Relaxed structures from a DFT study of C on N's site in free-standing monolayer ZrNCl (β)

They can include metastable forms and reference structures, such as a clean host or a free molecule. Learned potentials proposed many of the starting structures, and made any amorphous part.

A slab (CCl54N53Zr54, charge +2, net moment 1 μB), relaxed in HSE06:
162
Lattice="16.2183 9.3637 0 -16.2183 9.3637 0 0 0 22" pbc="T T F"
Cl -0.124 2.153 7.709
Cl -5.442 5.223 7.906
Cl -1.827 5.235 7.868
Cl 1.811 5.216 7.86
Cl 5.413 5.156 7.908
Cl -9.056 5.253 7.944
Cl -14.348 8.295 7.87
Cl -7.275 8.338 7.944
Cl -3.627 8.341 7.905
Cl -0.001 8.345 7.891
Cl 3.611 8.327 7.901
Cl 7.197 8.312 7.907
Cl 10.793 8.313 7.891
Cl -12.556 11.399 7.87
Cl -5.428 11.443 7.921
Cl -1.798 11.46 7.907
Cl 1.815 11.468 7.914
Cl 5.397 11.464 7.921
Cl 8.984 11.456 7.905
Cl 12.573 11.45 7.868
Cl -7.222 14.543 7.914
Cl -3.603 14.558 7.9
Cl 0.044 14.583 7.908
Cl -1.809 17.673 7.859
Cl -9.053 11.413 7.966
Cl 3.61 14.619 7.966
Cl -11.009 8.437 8.1
Zr 1.625 1.143 9.32
Zr -0.035 4.213 9.624
Zr 3.61 4.179 9.648
Zr 14.355 10.409 9.624
Zr -0.012 16.633 9.648
Zr -7.22 4.167 9.704
Zr -3.628 4.175 9.664
Zr -5.416 7.29 9.704
Zr -1.816 7.304 9.674
Zr 1.802 7.3 9.666
Zr 5.41 7.286 9.689
Zr 9.005 7.279 9.689
Zr 12.6 7.275 9.665
Zr -7.208 10.408 9.723
Zr -3.608 10.41 9.696
Zr 0.001 10.411 9.689
Zr 3.606 10.406 9.698
Zr 7.202 10.405 9.696
Zr 10.787 10.406 9.674
Zr -8.998 13.521 9.714
Zr -5.407 13.523 9.698
Zr -1.802 13.52 9.689
Zr 1.812 13.517 9.714
Zr 5.403 13.524 9.723
Zr -9.018 7.288 9.761
Zr -10.816 10.44 9.823
Zr 3.571 16.633 9.824
N -0.012 0.03 10.035
N 1.77 3.117 10.036
N -5.415 3.125 10.133
N -1.808 3.125 10.085
N -3.612 6.249 10.133
N 3.603 6.229 10.121
N 10.809 6.239 10.138
N -0.006 6.258 10.109
N -1.803 9.373 10.14
N 1.803 9.369 10.139
N 5.403 9.361 10.15
N 9.002 9.36 10.14
N 12.598 9.361 10.109
N -3.603 12.489 10.15
N -1.79 15.614 10.121
N 7.204 6.23 10.151
N -7.225 6.252 10.173
N -9.034 9.385 10.209
N -5.412 9.367 10.161
N -10.816 12.458 10.189
N -7.214 12.484 10.172
N 0.009 12.495 10.151
N 3.602 12.49 10.172
N 7.203 12.488 10.161
N 1.824 15.623 10.189
N 5.376 15.616 10.209
N -13.045 9.611 10.521
C -13.978 10.152 11.424
N 3.586 4.147 11.798
N -3.588 4.153 11.812
N 0.026 4.153 11.773
N -1.797 7.28 11.827
N 1.803 7.28 11.817
N 5.396 7.275 11.839
N 9.007 7.279 11.841
N 12.617 7.284 11.817
N -3.597 10.408 11.849
N 0.002 10.409 11.841
N 7.208 10.396 11.849
N 10.817 10.401 11.827
N 14.437 10.386 11.773
N -1.8 13.539 11.839
N 0.004 16.67 11.798
N -7.2 4.156 11.854
N 7.191 4.153 11.868
N -12.574 7.299 11.938
N -9.005 7.28 11.898
N -5.397 7.278 11.854
N -10.806 10.361 11.937
N -7.194 10.405 11.878
N 3.602 10.402 11.852
N -5.406 13.528 11.851
N 1.801 13.544 11.868
N 5.412 13.512 11.878
Zr -1.793 3.116 12.223
Zr 1.829 3.13 12.161
Zr 0.006 18.7 12.161
Zr -5.395 3.114 12.283
Zr 5.41 3.132 12.341
Zr -7.184 6.229 12.322
Zr -3.592 6.237 12.283
Zr 0.003 6.243 12.264
Zr 3.592 6.25 12.277
Zr 7.206 6.247 12.301
Zr 10.811 6.246 12.292
Zr -5.382 9.361 12.314
Zr -1.796 9.364 12.293
Zr 1.799 9.363 12.292
Zr 5.404 9.359 12.302
Zr 9.013 9.359 12.293
Zr 12.615 9.361 12.264
Zr -7.197 12.493 12.323
Zr -3.601 12.49 12.302
Zr -0.005 12.485 12.302
Zr 3.603 12.472 12.323
Zr 7.223 12.465 12.314
Zr -1.814 15.613 12.276
Zr 1.795 15.597 12.342
Zr -8.95 9.357 12.361
Zr 5.442 15.557 12.361
Zr -12.434 9.259 12.663
Cl 0.192 1.97 13.891
Cl -3.538 2.068 14.042
Cl -1.757 5.152 14.042
Cl 1.795 5.151 14.022
Cl 14.457 8.355 14.023
Cl 3.556 2.105 14.128
Cl -5.37 5.182 14.081
Cl 5.362 5.184 14.081
Cl 9.006 5.208 14.089
Cl -7.169 8.316 14.117
Cl -3.58 8.311 14.083
Cl 0.008 8.305 14.068
Cl 3.59 8.302 14.075
Cl 7.202 8.31 14.083
Cl 10.832 8.326 14.068
Cl -14.461 8.353 14.129
Cl 1.795 11.445 14.089
Cl 5.406 11.427 14.098
Cl 9.033 11.429 14.083
Cl -9.012 11.452 14.123
Cl -5.391 11.454 14.098
Cl -1.793 11.456 14.083
Cl 7.234 14.535 14.117
Cl -3.593 14.589 14.075
Cl -0.007 14.612 14.081
Cl 3.597 14.563 14.124
Cl -10.688 8.252 14.291

A slab (CCl54N53Zr54, charge +1), relaxed in HSE06:
162
Lattice="16.2183 9.3637 0 -16.2183 9.3637 0 0 0 22" pbc="T T F"
Cl -0.035 2.1 7.832
Cl 3.64 2.101 7.831
Cl 1.801 17.649 7.834
Cl -3.583 2.077 7.937
Cl -9.021 5.216 7.926
Cl -5.402 5.199 7.924
Cl -1.789 5.186 7.935
Cl 5.393 5.187 7.935
Cl 9.006 5.2 7.924
Cl -7.226 8.326 7.925
Cl -3.603 8.318 7.922
Cl 0.006 8.308 7.925
Cl 3.598 8.308 7.925
Cl 7.207 8.318 7.922
Cl 10.831 8.326 7.926
Cl -9.03 11.441 7.936
Cl -5.412 11.447 7.923
Cl 5.402 11.45 7.923
Cl 9.016 11.446 7.923
Cl -1.798 11.45 7.923
Cl 1.802 11.451 7.925
Cl -3.592 14.581 7.926
Cl 0.007 14.587 7.938
Cl 3.596 14.586 7.937
Cl 1.802 5.124 7.962
Cl -10.883 8.364 7.965
Cl 14.49 8.366 7.969
Zr 1.803 1.044 9.418
Zr -1.791 1.048 9.747
Zr -7.206 4.161 9.715
Zr -3.603 4.161 9.719
Zr -0.002 4.152 9.741
Zr 3.606 4.152 9.741
Zr 7.207 4.161 9.718
Zr -12.625 7.288 9.745
Zr -9.009 7.282 9.725
Zr -5.405 7.282 9.715
Zr -1.801 7.282 9.715
Zr 1.802 7.285 9.723
Zr 5.405 7.282 9.715
Zr 9.009 7.282 9.715
Zr 12.614 7.283 9.726
Zr -10.822 10.411 9.744
Zr -7.21 10.404 9.716
Zr -3.604 10.405 9.712
Zr 0 10.407 9.715
Zr 3.604 10.407 9.715
Zr 7.208 10.405 9.712
Zr 10.815 10.404 9.716
Zr -5.408 13.525 9.715
Zr -1.801 13.528 9.717
Zr 1.802 13.528 9.72
Zr 5.406 13.528 9.716
Zr 0.012 16.653 9.747
N 0.129 0.075 10.21
N 1.802 2.984 10.199
N -5.399 3.121 10.167
N -1.786 3.112 10.177
N 5.39 3.112 10.176
N -7.208 6.242 10.166
N -3.601 6.237 10.166
N 0.004 6.231 10.169
N 3.6 6.231 10.169
N 7.205 6.237 10.166
N 10.812 6.243 10.166
N -10.821 6.252 10.171
N -12.739 9.435 10.204
N -9.023 9.367 10.171
N -5.408 9.363 10.162
N -1.8 9.364 10.162
N 1.802 9.365 10.165
N 5.404 9.363 10.162
N 9.012 9.363 10.163
N 12.628 9.367 10.172
N -7.215 12.485 10.167
N -3.604 12.488 10.163
N 0.003 12.492 10.168
N 3.601 12.491 10.167
N 7.208 12.487 10.162
N -1.793 15.617 10.172
N 1.802 15.625 10.179
N -7.203 4.159 11.865
N -3.591 4.155 11.87
N 0.001 4.174 11.876
N 3.603 4.173 11.876
N 7.195 4.154 11.869
N -12.603 7.278 11.879
N -9.004 7.28 11.871
N -5.401 7.28 11.865
N -1.801 7.286 11.866
N 1.802 7.29 11.87
N 5.405 7.285 11.866
N 9.005 7.28 11.865
N 12.608 7.28 11.873
N -10.804 10.397 11.878
N -7.207 10.402 11.866
N -3.604 10.404 11.862
N 0 10.41 11.865
N 3.604 10.41 11.865
N 7.208 10.404 11.862
N 10.811 10.402 11.867
N 14.407 10.397 11.881
N -5.412 13.522 11.865
N -1.805 13.525 11.867
N 1.802 13.54 11.871
N 5.409 13.525 11.867
N -0.011 16.642 11.881
C -14.419 10.399 12.091
Zr -5.404 3.119 12.318
Zr -1.803 3.122 12.333
Zr 5.407 3.122 12.331
Zr -7.2 6.238 12.317
Zr -3.601 6.243 12.317
Zr 7.205 6.242 12.317
Zr 10.803 6.238 12.318
Zr -0.004 6.262 12.324
Zr 3.608 6.262 12.324
Zr -8.991 9.358 12.325
Zr -5.401 9.361 12.314
Zr -1.802 9.37 12.314
Zr 1.802 9.374 12.317
Zr 5.406 9.369 12.314
Zr 9.005 9.361 12.315
Zr 12.595 9.358 12.326
Zr -7.21 12.483 12.317
Zr -3.609 12.482 12.315
Zr -0.001 12.488 12.318
Zr 3.605 12.488 12.318
Zr 7.213 12.482 12.314
Zr -1.817 15.592 12.327
Zr 1.802 15.605 12.335
Zr 5.421 15.592 12.325
Zr 1.802 3.205 12.384
Zr -12.542 9.321 12.391
Zr 16.144 9.321 12.398
Cl -3.597 2.077 14.117
Cl -5.398 5.198 14.108
Cl -1.793 5.199 14.116
Cl 1.802 5.243 14.148
Cl 5.397 5.197 14.116
Cl 9.001 5.197 14.108
Cl -7.198 8.321 14.111
Cl -3.601 8.323 14.107
Cl -0.002 8.333 14.111
Cl 3.606 8.333 14.111
Cl 7.204 8.322 14.107
Cl 10.801 8.32 14.112
Cl -9.019 11.44 14.116
Cl -5.409 11.442 14.107
Cl -1.803 11.447 14.108
Cl 5.407 11.448 14.107
Cl 9.012 11.442 14.108
Cl 1.802 11.453 14.108
Cl -3.613 14.558 14.112
Cl -0.001 14.573 14.118
Cl 3.606 14.573 14.118
Cl 7.216 14.559 14.111
Cl 0.025 2.068 14.165
Cl 3.573 2.064 14.16
Cl -14.416 8.343 14.169
Cl -10.775 8.302 14.151
Cl 14.377 8.301 14.155

A slab (CCl54N53Zr54, charge +1), relaxed in HSE06:
162
Lattice="16.2183 9.3637 0 -16.2183 9.3637 0 0 0 22" pbc="T T F"
Cl -0.113 2.147 7.71
Cl 1.815 5.234 7.841
Cl -14.353 8.289 7.842
Cl -12.553 11.407 7.842
Cl -1.824 17.66 7.841
Cl -5.449 5.227 7.899
Cl -1.83 5.242 7.857
Cl 5.419 5.164 7.896
Cl -9.061 5.258 7.944
Cl -7.282 8.34 7.944
Cl -3.633 8.343 7.9
Cl 3.614 8.334 7.892
Cl 7.198 8.316 7.9
Cl 10.788 8.312 7.882
Cl -0.002 8.35 7.882
Cl -5.432 11.44 7.918
Cl 12.566 11.449 7.857
Cl -1.801 11.457 7.9
Cl 1.816 11.469 7.908
Cl 5.398 11.469 7.918
Cl 8.979 11.46 7.899
Cl -7.222 14.542 7.908
Cl -3.609 14.551 7.892
Cl 0.039 14.574 7.896
Cl -9.046 11.416 7.96
Cl 3.611 14.611 7.96
Cl -10.998 8.43 8.085
Zr 1.667 1.118 9.347
Zr -0.024 4.2 9.618
Zr 3.611 4.175 9.637
Zr 14.371 10.405 9.618
Zr -0.008 16.634 9.637
Zr -7.223 4.173 9.707
Zr -3.623 4.173 9.66
Zr -5.423 7.29 9.707
Zr -1.814 7.298 9.673
Zr 1.803 7.297 9.661
Zr 5.41 7.285 9.688
Zr 9.003 7.279 9.687
Zr 12.602 7.275 9.661
Zr -7.233 10.403 9.729
Zr -3.615 10.406 9.698
Zr 0 10.412 9.687
Zr 3.607 10.411 9.698
Zr 7.201 10.413 9.698
Zr 10.793 10.407 9.673
Zr -9.006 13.511 9.712
Zr -5.411 13.519 9.698
Zr -1.802 13.521 9.688
Zr 1.817 13.528 9.712
Zr 5.395 13.547 9.729
Zr -12.669 7.327 9.842
Zr -9.036 7.298 9.77
Zr -10.878 10.429 9.842
N -0.011 0.013 10.004
N 1.785 3.124 10.004
N -5.417 3.127 10.126
N -1.808 3.125 10.065
N -3.614 6.249 10.127
N 3.604 6.232 10.114
N 7.204 6.229 10.145
N 10.807 6.238 10.132
N -0.002 6.256 10.099
N -1.806 9.371 10.135
N 1.803 9.37 10.132
N 5.405 9.364 10.146
N 9.002 9.363 10.135
N 12.602 9.359 10.099
N -3.605 12.486 10.146
N 0.009 12.496 10.145
N -1.793 15.611 10.114
N -10.853 6.273 10.219
N -7.23 6.255 10.175
N -9.058 9.383 10.219
N -5.422 9.367 10.159
N -10.819 12.459 10.183
N -7.215 12.481 10.17
N 3.604 12.493 10.17
N 7.198 12.497 10.159
N 1.821 15.625 10.183
N -12.982 9.575 10.462
C -14.011 10.17 11.476
N -1.764 1.025 11.757
N 0.032 4.136 11.757
N 3.596 4.147 11.791
N -3.584 4.15 11.805
N -1.793 7.273 11.823
N 1.803 7.279 11.811
N 5.396 7.276 11.837
N 9.007 7.281 11.837
N 12.618 7.284 11.811
N -3.601 10.404 11.848
N 0 10.408 11.837
N 3.602 10.403 11.85
N 7.21 10.401 11.848
N 10.825 10.402 11.823
N -5.406 13.528 11.849
N -1.801 13.537 11.836
N 0.009 16.661 11.791
N -7.199 4.157 11.854
N 7.193 4.153 11.866
N -9.007 7.281 11.909
N -5.397 7.277 11.854
N -7.205 10.404 11.881
N 1.802 13.542 11.866
N 5.408 13.522 11.881
N -12.595 7.305 11.959
N -10.822 10.377 11.959
Zr 1.869 3.075 12.138
Zr -16.144 9.329 12.137
Zr -1.773 3.105 12.207
Zr -5.388 3.114 12.275
Zr 5.405 3.126 12.339
Zr -7.189 6.232 12.321
Zr -3.588 6.231 12.275
Zr 0.011 6.219 12.252
Zr 3.59 6.242 12.27
Zr 7.204 6.245 12.294
Zr 10.814 6.248 12.284
Zr -5.391 9.36 12.309
Zr -1.796 9.357 12.286
Zr 1.798 9.359 12.284
Zr 5.404 9.359 12.296
Zr 9.019 9.362 12.286
Zr 12.64 9.365 12.252
Zr -7.202 12.491 12.319
Zr -3.601 12.489 12.296
Zr -0.004 12.487 12.294
Zr 3.602 12.477 12.319
Zr 7.219 12.474 12.309
Zr -1.809 15.619 12.27
Zr 1.797 15.605 12.339
Zr -8.977 9.361 12.365
Zr 5.425 15.578 12.365
Zr -12.504 9.3 12.673
Cl 0.19 1.971 13.892
Cl -3.534 2.065 14.038
Cl -1.753 5.149 14.038
Cl 1.799 5.163 14.021
Cl 14.449 8.345 14.021
Cl -5.366 5.179 14.082
Cl 5.368 5.194 14.082
Cl 9.008 5.212 14.089
Cl -7.166 8.317 14.122
Cl -3.577 8.309 14.082
Cl 0.008 8.303 14.063
Cl 3.591 8.304 14.074
Cl 7.205 8.313 14.082
Cl 10.834 8.327 14.063
Cl 1.792 11.441 14.089
Cl 5.406 11.426 14.099
Cl 9.036 11.429 14.082
Cl -9.001 11.462 14.134
Cl -5.39 11.453 14.099
Cl -1.795 11.453 14.082
Cl 3.593 14.549 14.134
Cl 7.235 14.532 14.122
Cl -3.594 14.587 14.074
Cl -0.012 14.602 14.082
Cl 3.57 2.125 14.174
Cl 1.746 17.693 14.174
Cl -10.689 8.252 14.29

A slab (CCl54N53Zr54, net moment 1 μB), relaxed in HSE06:
162
Lattice="16.2183 9.3637 0 -16.2183 9.3637 0 0 0 22" pbc="T T F"
Cl -3.598 2.079 7.893
Cl 0.009 2.076 7.898
Cl 3.595 2.075 7.898
Cl -9.009 5.203 7.887
Cl -5.402 5.2 7.888
Cl -1.798 5.198 7.893
Cl 1.802 5.187 7.901
Cl 5.402 5.198 7.893
Cl 9.006 5.2 7.888
Cl -14.416 8.334 7.898
Cl -10.825 8.331 7.902
Cl -7.209 8.321 7.888
Cl -3.602 8.322 7.886
Cl 0.002 8.324 7.887
Cl 3.602 8.324 7.887
Cl 7.206 8.322 7.886
Cl 10.813 8.321 7.888
Cl 14.43 8.331 7.902
Cl -9.016 11.443 7.893
Cl -5.409 11.444 7.886
Cl -1.802 11.447 7.886
Cl 1.802 11.45 7.888
Cl 5.406 11.447 7.886
Cl 9.013 11.444 7.886
Cl -3.606 14.567 7.888
Cl 0.001 14.572 7.893
Cl 3.602 14.572 7.893
Zr -1.804 1.04 9.703
Zr 1.802 1.041 9.684
Zr -7.205 4.16 9.688
Zr -3.601 4.16 9.692
Zr -0.001 4.164 9.703
Zr 3.605 4.164 9.703
Zr 7.205 4.16 9.692
Zr -12.613 7.281 9.703
Zr -9.006 7.28 9.692
Zr -5.403 7.281 9.688
Zr -1.801 7.285 9.688
Zr 1.802 7.288 9.692
Zr 5.405 7.285 9.688
Zr 9.007 7.281 9.688
Zr 12.61 7.28 9.692
Zr -10.81 10.404 9.703
Zr -7.207 10.402 9.688
Zr -3.604 10.404 9.686
Zr 0 10.408 9.688
Zr 3.604 10.408 9.688
Zr 7.208 10.404 9.686
Zr 10.811 10.402 9.688
Zr -5.41 13.524 9.688
Zr -1.804 13.525 9.688
Zr 1.802 13.53 9.692
Zr 5.408 13.525 9.688
Zr -0.001 16.645 9.703
N -5.403 3.12 10.136
N -1.798 3.119 10.143
N 5.402 3.119 10.143
N -10.806 6.24 10.138
N -7.203 6.24 10.135
N -3.601 6.241 10.136
N 0.001 6.249 10.138
N 3.603 6.249 10.138
N 7.205 6.24 10.136
N 10.807 6.24 10.135
N -9.005 9.36 10.138
N -5.404 9.362 10.133
N -1.801 9.367 10.133
N 1.802 9.37 10.135
N 5.405 9.367 10.133
N 9.008 9.362 10.133
N 12.609 9.36 10.138
N -7.212 12.483 10.136
N -3.607 12.484 10.133
N 0 12.489 10.136
N 3.604 12.489 10.136
N 7.211 12.484 10.133
N -1.808 15.604 10.138
N 1.802 15.611 10.143
N 0.007 0.004 10.158
N 1.802 3.114 10.157
N -12.622 9.368 10.157
N -7.205 4.159 11.839
N -3.603 4.161 11.844
N -0.014 4.183 11.849
N 3.618 4.183 11.849
N 7.207 4.161 11.844
N -9.002 7.278 11.842
N -5.403 7.282 11.839
N -1.805 7.289 11.84
N 1.802 7.292 11.842
N 5.409 7.289 11.84
N 9.007 7.282 11.839
N 12.606 7.278 11.842
N -10.787 10.405 11.85
N -7.201 10.404 11.84
N -3.604 10.404 11.838
N -0.001 10.408 11.839
N 3.605 10.408 11.839
N 7.208 10.404 11.838
N 10.805 10.404 11.84
N 14.391 10.405 11.85
N -5.409 13.523 11.839
N -1.806 13.52 11.84
N 1.802 13.527 11.844
N 5.41 13.52 11.84
N 3.616 16.624 11.85
C 1.802 1.04 11.935
N -0.012 16.624 11.85
Zr -5.405 3.12 12.288
Zr -1.803 3.122 12.296
Zr 5.407 3.122 12.296
Zr 1.802 3.186 12.322
Zr -7.203 6.239 12.287
Zr -3.603 6.243 12.288
Zr 7.207 6.243 12.288
Zr 10.807 6.239 12.287
Zr -0.005 6.258 12.292
Zr 3.609 6.258 12.292
Zr -12.558 9.331 12.323
Zr 16.162 9.331 12.324
Zr -8.995 9.36 12.292
Zr -5.402 9.362 12.286
Zr -1.803 9.368 12.286
Zr 1.802 9.37 12.287
Zr 5.407 9.368 12.286
Zr 9.006 9.362 12.286
Zr 12.598 9.36 12.292
Zr -7.209 12.484 12.288
Zr -3.608 12.482 12.286
Zr -0.001 12.486 12.288
Zr 3.605 12.486 12.288
Zr 7.212 12.482 12.286
Zr -1.813 15.594 12.292
Zr 1.802 15.605 12.297
Zr 5.417 15.594 12.292
Cl -0.003 2.083 14.113
Cl 3.606 2.082 14.113
Cl -5.406 5.202 14.088
Cl -1.807 5.21 14.094
Cl 1.802 5.24 14.112
Cl 5.411 5.21 14.094
Cl 9.01 5.202 14.088
Cl -10.78 8.304 14.112
Cl -7.197 8.321 14.09
Cl -3.604 8.326 14.087
Cl -0.003 8.334 14.09
Cl 3.607 8.334 14.09
Cl 7.208 8.326 14.087
Cl 10.801 8.321 14.09
Cl 14.383 8.304 14.112
Cl -9.001 11.445 14.094
Cl -5.404 11.443 14.087
Cl -1.804 11.444 14.087
Cl 1.802 11.445 14.088
Cl 5.408 11.443 14.087
Cl 9.008 11.443 14.087
Cl 12.604 11.445 14.094
Cl -3.612 14.558 14.09
Cl -0.004 14.557 14.094
Cl 3.608 14.557 14.094
Cl 7.216 14.558 14.09
Cl 1.802 17.682 14.114

A slab (CCl54N53Zr54, net moment 1 μB), relaxed in HSE06:
162
Lattice="16.2183 9.3637 0 -16.2183 9.3637 0 0 0 22" pbc="T T F"
Cl -0.114 2.147 7.699
Cl -1.831 5.244 7.85
Cl 1.817 5.238 7.832
Cl -14.353 8.294 7.836
Cl -12.558 11.405 7.836
Cl 12.564 11.449 7.849
Cl -1.826 17.656 7.832
Cl -5.45 5.228 7.89
Cl 5.42 5.163 7.888
Cl -9.061 5.258 7.938
Cl -7.282 8.339 7.938
Cl -3.633 8.343 7.893
Cl 3.615 8.336 7.885
Cl 7.198 8.316 7.894
Cl 10.786 8.311 7.873
Cl -0.002 8.351 7.873
Cl -5.43 11.439 7.909
Cl -1.801 11.457 7.894
Cl 1.816 11.468 7.902
Cl 5.399 11.468 7.909
Cl 8.979 11.459 7.893
Cl -7.222 14.541 7.901
Cl -3.609 14.549 7.885
Cl 0.041 14.573 7.887
Cl -9.043 11.415 7.953
Cl 3.614 14.608 7.953
Cl -10.994 8.428 8.074
Zr 1.66 1.122 9.351
Zr -0.023 4.196 9.622
Zr 3.616 4.177 9.643
Zr 14.375 10.408 9.622
Zr -0.007 16.629 9.642
Zr -7.221 4.174 9.712
Zr -3.626 4.174 9.664
Zr -5.423 7.288 9.712
Zr -1.811 7.298 9.677
Zr 1.801 7.298 9.665
Zr 5.41 7.283 9.693
Zr 9.006 7.28 9.691
Zr 12.601 7.276 9.665
Zr -7.231 10.404 9.733
Zr -3.616 10.407 9.702
Zr 0.001 10.41 9.691
Zr 3.609 10.413 9.702
Zr 7.2 10.413 9.702
Zr 10.795 10.404 9.677
Zr -9.009 13.512 9.717
Zr -5.411 13.517 9.702
Zr -1.8 13.522 9.693
Zr 1.815 13.531 9.717
Zr 5.395 13.545 9.733
Zr -12.664 7.333 9.848
Zr -9.037 7.299 9.776
Zr -10.881 10.422 9.848
N 1.792 3.133 9.995
N 16.202 9.366 9.994
N -1.818 3.131 10.061
N 3.6 6.238 10.11
N 7.209 6.232 10.142
N -3.61 6.253 10.124
N -0.001 6.251 10.095
N -1.809 9.372 10.133
N 1.808 9.374 10.13
N 5.405 9.36 10.143
N 8.999 9.366 10.133
N 12.606 9.36 10.095
N -3.601 12.487 10.143
N 0.01 12.489 10.142
N 10.8 12.485 10.124
N -5.412 15.596 10.129
N -1.8 15.612 10.11
N -10.851 6.267 10.217
N -7.232 6.257 10.173
N -9.051 9.385 10.217
N -5.421 9.362 10.157
N -10.816 12.45 10.179
N -7.219 12.483 10.167
N 3.601 12.495 10.167
N 7.203 12.498 10.157
N 1.831 15.628 10.179
N -12.981 9.576 10.459
C -14.008 10.168 11.47
N -1.769 1.023 11.759
N -3.582 4.149 11.809
N 0.032 4.141 11.76
N 3.589 4.147 11.795
N -1.797 7.271 11.826
N 1.807 7.276 11.814
N 5.398 7.282 11.84
N 9.004 7.279 11.84
N 0 10.411 11.84
N 10.824 10.406 11.826
N -1.806 13.533 11.84
N -3.596 16.646 11.814
N 0.005 16.668 11.795
N -9 7.277 11.915
N -5.396 7.282 11.859
N -7.208 10.403 11.885
N -3.597 10.401 11.852
N 3.598 10.4 11.853
N 7.215 10.399 11.852
N -9.019 13.515 11.869
N -5.405 13.533 11.853
N 1.807 13.539 11.869
N 5.408 13.526 11.885
N 9.016 13.517 11.859
N -12.599 7.299 11.967
N -10.819 10.383 11.967
Zr 1.865 3.066 12.129
Zr -16.138 9.337 12.128
Zr -1.771 3.103 12.201
Zr 0.012 6.22 12.248
Zr 12.64 9.365 12.248
Zr -5.387 3.115 12.272
Zr 5.403 3.13 12.334
Zr -7.187 6.23 12.318
Zr -3.589 6.229 12.272
Zr 3.592 6.239 12.265
Zr 7.203 6.244 12.289
Zr 10.815 6.251 12.281
Zr -5.391 9.362 12.307
Zr -1.794 9.355 12.283
Zr 1.797 9.357 12.281
Zr 5.405 9.361 12.293
Zr 9.022 9.361 12.282
Zr -7.2 12.49 12.316
Zr -3.602 12.487 12.292
Zr -0.004 12.489 12.289
Zr 3.604 12.475 12.316
Zr 7.217 12.473 12.307
Zr -1.805 15.618 12.265
Zr 1.793 15.605 12.333
Zr -8.978 9.359 12.361
Zr 5.426 15.58 12.361
Zr -12.501 9.298 12.667
Cl 0.188 1.973 13.903
Cl -3.534 2.065 14.044
Cl -1.753 5.149 14.044
Cl 1.798 5.165 14.027
Cl 14.447 8.345 14.027
Cl -5.366 5.179 14.093
Cl 5.368 5.194 14.091
Cl 9.009 5.213 14.096
Cl -7.165 8.318 14.131
Cl -3.576 8.309 14.09
Cl 0.008 8.303 14.073
Cl 3.591 8.304 14.081
Cl 7.206 8.312 14.089
Cl 10.833 8.326 14.073
Cl 1.793 11.44 14.096
Cl 5.407 11.425 14.109
Cl 9.036 11.428 14.09
Cl -9.001 11.464 14.141
Cl -5.389 11.453 14.109
Cl -1.794 11.452 14.089
Cl 3.592 14.548 14.141
Cl 7.235 14.531 14.131
Cl -3.594 14.586 14.081
Cl -0.011 14.603 14.091
Cl 3.568 2.12 14.179
Cl 1.751 17.699 14.179
Cl -10.691 8.253 14.301
